Relaxed crystal structures

YNi2In (Fm-3m), relaxed in r2SCAN:
{"group": "Fm-3m", "cell": {"a": 6.459}, "sites": [["Y", "4a", 0, 0, 0], ["In", "4b", 0.5, 0.5, 0.5], ["Ni", "8c", 0.25, 0.25, 0.25]]}

YCo2Ga5 (P4/mmm), relaxed in r2SCAN:
{"group": "P4/mmm", "cell": {"a": 4.087, "c": 7.384}, "sites": [["Y", "1a", 0, 0, 0], ["Co", "1b", 0, 0, 0.5], ["Co", "1d", 0.5, 0.5, 0.5], ["Ga", "1c", 0.5, 0.5, 0], ["Ga", "4i", 0, 0.5, 0.3077]]}

YCoGa4 (Cmcm), relaxed in r2SCAN:
{"group": "Cmcm", "cell": {"a": 4.067, "b": 15.377, "c": 6.418}, "sites": [["Y", "4c", 0, 0.1193, 0.25], ["Co", "4c", 0, 0.777, 0.25], ["Ga", "8f", 0, 0.3114, 0.0514], ["Ga", "4c", 0, 0.9264, 0.25], ["Ga", "4b", 0, 0.5, 0]]}

Co5InGa4 (P4/mmm), relaxed in r2SCAN:
{"group": "P4/mmm", "cell": {"a": 2.909, "c": 14.565}, "sites": [["In", "1a", 0, 0, 0], ["Co", "2h", 0.5, 0.5, 0.1201], ["Ga", "2g", 0, 0, 0.2118], ["Co", "2h", 0.5, 0.5, 0.3095], ["Ga", "2g", 0, 0, 0.404], ["Co", "1d", 0.5, 0.5, 0.5]]}

Co9In2Ga8 (I4/mmm), relaxed in r2SCAN:
{"group": "I4/mmm", "cell": {"a": 2.9, "c": 57.351}, "sites": [["Co", "2a", 0, 0, 0], ["Co", "4e", 0, 0, 0.0486], ["Co", "4e", 0, 0, 0.0971], ["Co", "4e", 0, 0, 0.1456], ["Co", "4e", 0, 0, 0.1939], ["Ga", "4e", 0, 0, 0.4757], ["Ga", "4e", 0, 0, 0.4271], ["Ga", "4e", 0, 0, 0.3785], ["Ga", "4e", 0, 0, 0.3295], ["In", "4e", 0, 0, 0.2753]]}

Co5InGa4 (R-3m), relaxed in r2SCAN:
{"group": "R-3m", "cell": {"a": 4.097, "c": 25.575}, "sites": [["In", "3a", 0, 0, 0], ["Co", "6c", 0, 0, 0.1043], ["Ga", "6c", 0, 0, 0.1989], ["Co", "6c", 0, 0, 0.2931], ["Ga", "6c", 0, 0, 0.4022], ["Co", "3b", 0, 0, 0.5]]}

Co5InGa4 (P4/mmm), relaxed in r2SCAN:
{"group": "P4/mmm", "cell": {"a": 2.908, "c": 29.195}, "sites": [["Co", "1a", 0, 0, 0], ["In", "2h", 0.5, 0.5, 0.059], ["Co", "2g", 0, 0, 0.1188], ["Ga", "2h", 0.5, 0.5, 0.1657], ["Co", "2g", 0, 0, 0.2142], ["Ga", "2h", 0.5, 0.5, 0.2616], ["Co", "2g", 0, 0, 0.3095], ["Ga", "2h", 0.5, 0.5, 0.3571], ["Co", "2g", 0, 0, 0.4048], ["Ga", "2h", 0.5, 0.5, 0.4524], ["Co", "1b", 0, 0, 0.5]]}

Co9In2Ga8 (P4/mmm), relaxed in r2SCAN:
{"group": "P4/mmm", "cell": {"a": 2.898, "c": 28.631}, "sites": [["Co", "1a", 0, 0, 0], ["Co", "2g", 0, 0, 0.0972], ["Co", "2g", 0, 0, 0.1941], ["Co", "2g", 0, 0, 0.2912], ["Co", "2g", 0, 0, 0.3874], ["Ga", "2h", 0.5, 0.5, 0.0486], ["Ga", "2h", 0.5, 0.5, 0.1457], ["Ga", "2h", 0.5, 0.5, 0.243], ["Ga", "2h", 0.5, 0.5, 0.341], ["In", "2h", 0.5, 0.5, 0.449]]}
